Relaxed structures from a DFT study of Zr(NMe2)4 adsorbed on bare Ir(111)

They can include metastable forms and reference structures, such as a clean host or a free molecule. Learned potentials proposed many of the starting structures, and made any amorphous part.

A slab (C8H24Ir64N4Zr), relaxed in r2SCAN+rVV10 with the first 32 atoms held:
101
Lattice="10.8437 0 0 -5.4218 9.3909 0 0 0 31" pbc="T T F"
Ir 0 1.565 5
Ir 2.711 1.565 5
Ir 5.422 1.565 5
Ir 8.133 1.565 5
Ir -1.355 3.913 5
Ir 1.355 3.913 5
Ir 4.066 3.913 5
Ir 6.777 3.913 5
Ir -2.711 6.261 5
Ir 0 6.261 5
Ir 2.711 6.261 5
Ir 5.422 6.261 5
Ir -4.066 8.608 5
Ir -1.355 8.608 5
Ir 1.355 8.608 5
Ir 4.066 8.608 5
Ir 1.355 0.783 7.213
Ir 4.066 0.783 7.213
Ir 6.777 0.783 7.213
Ir 9.488 0.783 7.213
Ir 0 3.13 7.213
Ir 2.711 3.13 7.213
Ir 5.422 3.13 7.213
Ir 8.133 3.13 7.213
Ir -1.355 5.478 7.213
Ir 1.355 5.478 7.213
Ir 4.066 5.478 7.213
Ir 6.777 5.478 7.213
Ir -2.711 7.826 7.213
Ir 0 7.826 7.213
Ir 2.711 7.826 7.213
Ir 5.422 7.826 7.213
Ir 1.354 2.338 9.374
Ir 4.081 2.34 9.374
Ir 6.799 2.323 9.409
Ir 9.48 2.325 9.405
Ir -2.704 4.684 9.371
Ir 0.009 4.69 9.373
Ir 2.719 4.702 9.374
Ir 5.425 4.691 9.372
Ir -1.342 7.043 9.373
Ir 6.775 7.044 9.371
Ir 1.371 7.062 9.406
Ir 4.06 7.066 9.409
Ir -2.706 9.389 9.373
Ir 0.032 9.386 9.408
Ir 5.4 9.385 9.408
Ir 2.715 9.388 9.528
Ir 0.033 1.58 11.549
Ir 2.712 1.573 11.549
Ir -1.341 3.939 11.53
Ir 1.367 3.905 11.55
Ir 4.061 3.908 11.55
Ir 6.77 3.943 11.531
Ir -0.014 6.237 11.53
Ir 2.715 6.224 11.549
Ir 5.446 6.23 11.531
Ir -2.706 6.256 11.547
Ir -4.03 8.601 11.53
Ir -1.381 8.6 11.53
Ir 5.391 1.584 11.552
Ir 8.133 1.656 11.772
Ir 1.284 8.564 11.805
Ir 4.157 8.553 11.775
N 8.129 2.128 13.922
H -1.537 3.889 13.916
H -0.074 6.388 13.945
N 4.553 8.32 13.923
H -4.177 8.454 13.927
N 0.83 8.305 13.957
H -1.282 8.478 13.962
H 4.996 0.618 14.129
H 6.022 2.291 14.127
H 6.873 3.828 14.097
H 1.677 6.367 14.141
H 3.637 6.415 14.13
H 5.394 6.38 14.099
Zr 2.688 9.376 14.127
H 0.418 0.605 14.152
H -0.62 2.401 14.153
C -1.561 2.892 14.398
C 0.778 6.915 14.415
C -5.053 8.936 14.403
C -0.397 8.96 14.418
C 6.933 2.788 14.458
C 4.524 6.954 14.46
H -1.638 3.049 15.481
H 0.637 6.878 15.501
H -4.963 8.797 15.487
H -0.488 8.872 15.507
H 6.98 2.792 15.555
H 4.551 6.993 15.557
H 9.875 1.011 16.163
N 2.623 9.338 16.242
H 0.879 8.322 16.84
C 9.168 0.6 16.887
C 1.745 8.826 17.265
H 8.843 1.434 17.53
H 4.311 9.294 17.529
H 6.794 0.239 17.92
H 2.26 8.102 17.918

The free adsorbate (C8H24N4Zr), relaxed in r2SCAN+rVV10:
37
C8H24N4Zr
Zr -0.045 -0.005 0.053
C 2.568 -0.047 -1.541
N 1.525 -0.876 -0.977
C 1.778 -2.28 -1.198
H 2.634 -0.154 -2.635
H 2.384 1.011 -1.324
H 3.558 -0.297 -1.13
H 1.826 -2.525 -2.27
H 0.989 -2.891 -0.753
H 2.734 -2.599 -0.753
C 0.509 2.932 1.257
N 0.724 1.507 1.209
C 1.785 1.075 2.096
H 1.416 3.492 0.981
H -0.288 3.217 0.568
H 0.222 3.266 2.266
H 1.942 -0.009 2.016
H 1.555 1.292 3.15
H 2.745 1.559 1.861
C -0.957 1.43 -2.543
N -1.36 0.865 -1.274
C -2.797 0.876 -1.11
H 0.131 1.4 -2.653
H -1.273 2.48 -2.638
H -1.39 0.881 -3.393
H -3.2 1.9 -1.13
H -3.306 0.314 -1.909
H -3.08 0.428 -0.154
C -1.708 -2.385 0.424
N -1.018 -1.388 1.215
C -1.19 -1.582 2.633
H -1.575 -2.191 -0.65
H -1.336 -3.403 0.616
H -2.793 -2.387 0.614
H -0.807 -2.56 2.961
H -0.656 -0.809 3.189
H -2.249 -1.536 2.926

A slab (C8H24Ir64N4Zr), relaxed in rev-vdW-DF2 with the first 32 atoms held:
101
Lattice="10.9141 0 0 -5.4571 9.4519 0 0 0 31.2015" pbc="T T F"
Ir 0 1.575 5.032
Ir 2.729 1.575 5.032
Ir 5.457 1.575 5.032
Ir 8.186 1.575 5.032
Ir -1.364 3.938 5.032
Ir 1.364 3.938 5.032
Ir 4.092 3.938 5.032
Ir 6.821 3.938 5.032
Ir -2.729 6.302 5.032
Ir 0 6.302 5.032
Ir 2.729 6.302 5.032
Ir 5.457 6.302 5.032
Ir -4.092 8.664 5.032
Ir -1.364 8.664 5.032
Ir 1.364 8.664 5.032
Ir 4.092 8.664 5.032
Ir 1.364 0.788 7.26
Ir 4.092 0.788 7.26
Ir 6.821 0.788 7.26
Ir 9.55 0.788 7.26
Ir 0 3.15 7.26
Ir 2.729 3.15 7.26
Ir 5.457 3.15 7.26
Ir 8.186 3.15 7.26
Ir -1.364 5.514 7.26
Ir 1.364 5.514 7.26
Ir 4.092 5.514 7.26
Ir 6.821 5.514 7.26
Ir -2.729 7.877 7.26
Ir 0 7.877 7.26
Ir 2.729 7.877 7.26
Ir 5.457 7.877 7.26
Ir -1.358 2.36 9.449
Ir 1.373 2.36 9.449
Ir 4.096 2.358 9.448
Ir 6.824 2.356 9.443
Ir -2.72 4.728 9.443
Ir 0.011 4.724 9.435
Ir 5.456 4.727 9.446
Ir -4.087 7.088 9.449
Ir -5.45 9.444 9.45
Ir 2.736 9.445 9.434
Ir 2.73 4.746 9.476
Ir -1.353 7.102 9.473
Ir 1.369 7.085 9.484
Ir 4.076 7.078 9.477
Ir -2.7 9.435 9.48
Ir -0.004 9.435 9.473
Ir -0.001 1.576 11.641
Ir 2.718 1.593 11.633
Ir 5.466 1.591 11.622
Ir 8.189 1.578 11.63
Ir -1.367 3.935 11.63
Ir 1.35 3.924 11.623
Ir 4.113 3.928 11.629
Ir 6.828 3.936 11.637
Ir -2.735 6.284 11.625
Ir 5.475 6.29 11.63
Ir -4.112 8.665 11.633
Ir 4.096 8.687 11.626
Ir -0.017 6.272 11.656
Ir 1.385 8.693 11.658
Ir 2.734 6.296 11.823
Ir -1.374 8.671 11.821
N 2.744 6.289 13.953
N -1.37 8.675 13.951
H 4.941 1.165 14.152
H 7.146 1.169 14.171
H 1.891 4.347 14.153
H -0.323 4.352 14.16
H 4.858 6.495 14.168
H -2.562 6.926 14.188
Zr 0.69 7.484 14.182
H 3.941 8.036 14.185
H -3.483 8.465 14.177
H 3.161 1.123 14.272
H 3.671 4.39 14.266
C 4.094 0.575 14.531
C 2.739 4.937 14.53
C 3.916 6.983 14.507
C -2.538 7.979 14.511
C 7.426 0.832 15.181
C -0.595 4.683 15.173
H 8.526 0.95 15.271
H -1.693 4.564 15.274
N -0.193 6.058 15.405
N 1.571 8.907 15.409
H 4.171 0.504 15.633
H 2.667 5.005 15.633
H 3.889 6.939 15.611
H -2.506 8.022 15.615
H 6.957 1.518 15.918
H -0.118 3.993 15.902
C -0.608 6.476 16.737
C 1.992 8.486 16.738
H -1.686 6.271 16.894
H 1.839 7.408 16.896
H -0.453 7.554 16.897
H 3.07 8.692 16.891
H -0.055 5.931 17.53
H 1.442 9.029 17.535

A slab (C8H24Ir64N4Zr), relaxed in vdW-DF2 with the first 32 atoms held:
101
Lattice="11.2731 0 0 -5.6365 9.7628 0 0 0 32.2276" pbc="T T F"
Ir 0 1.627 5.198
Ir 2.818 1.627 5.198
Ir 5.637 1.627 5.198
Ir 8.455 1.627 5.198
Ir -1.409 4.068 5.198
Ir 1.409 4.068 5.198
Ir 4.227 4.068 5.198
Ir 7.045 4.068 5.198
Ir -2.818 6.509 5.198
Ir 0 6.509 5.198
Ir 2.818 6.509 5.198
Ir 5.637 6.509 5.198
Ir -4.227 8.949 5.198
Ir -1.409 8.949 5.198
Ir 1.409 8.949 5.198
Ir 4.227 8.949 5.198
Ir 1.409 0.814 7.499
Ir 4.227 0.814 7.499
Ir 7.045 0.814 7.499
Ir 9.864 0.814 7.499
Ir 0 3.254 7.499
Ir 2.818 3.254 7.499
Ir 5.637 3.254 7.499
Ir 8.455 3.254 7.499
Ir -1.409 5.695 7.499
Ir 1.409 5.695 7.499
Ir 4.227 5.695 7.499
Ir 7.045 5.695 7.499
Ir -2.818 8.136 7.499
Ir 0 8.136 7.499
Ir 2.818 8.136 7.499
Ir 5.637 8.136 7.499
Ir 7.046 2.432 9.745
Ir -2.811 4.887 9.745
Ir 0.01 4.886 9.739
Ir 5.63 4.886 9.748
Ir 2.821 9.753 9.738
Ir -1.406 2.44 9.751
Ir 1.417 2.441 9.753
Ir 4.228 2.435 9.752
Ir 2.817 4.91 9.787
Ir -4.222 7.325 9.754
Ir -1.395 7.341 9.787
Ir 1.41 7.321 9.801
Ir 4.202 7.31 9.788
Ir -2.787 9.745 9.793
Ir -0.008 9.741 9.788
Ir 5.64 9.755 9.754
Ir -0.004 1.629 12.021
Ir 5.645 1.648 11.998
Ir 8.455 1.631 12.007
Ir 2.802 1.652 12.008
Ir -1.416 4.067 12.006
Ir 1.388 4.053 11.997
Ir 4.249 4.058 12.005
Ir 7.052 4.065 12.017
Ir -2.83 6.489 12.002
Ir 5.656 6.495 12.005
Ir -4.256 8.951 12.008
Ir 4.226 8.978 12.002
Ir -0.02 6.481 12.057
Ir 1.428 8.98 12.059
Ir 2.826 6.501 12.268
Ir -1.431 8.965 12.267
N 2.791 6.517 14.472
N -1.401 8.955 14.468
H 7.303 1.105 14.719
H 5.06 1.157 14.678
H -0.279 4.608 14.709
H 1.969 4.55 14.68
H -2.616 7.21 14.72
Zr 0.698 7.736 14.695
H 4.01 8.26 14.722
H 3.3 1.091 14.847
H 4.91 6.729 14.757
H -3.52 8.739 14.753
H 3.729 4.62 14.853
C 4.238 0.561 15.068
C 2.79 5.147 15.072
C 3.975 7.223 15.054
C -2.583 8.248 15.051
C 7.596 0.792 15.719
C -0.574 4.919 15.71
H 8.687 0.918 15.799
H -1.666 4.795 15.786
N -0.184 6.315 15.972
N 1.573 9.156 15.976
H 3.91 7.199 16.148
H -2.519 8.273 16.144
H 4.345 0.478 16.157
H 2.679 5.23 16.161
H 7.128 1.472 16.448
H -0.109 4.235 16.437
C -0.62 6.695 17.331
C 2.009 8.772 17.334
H -1.688 6.479 17.469
H 1.863 7.707 17.519
H -0.472 7.759 17.519
H 3.077 8.99 17.473
H -0.069 6.131 18.1
H 1.457 9.332 18.104
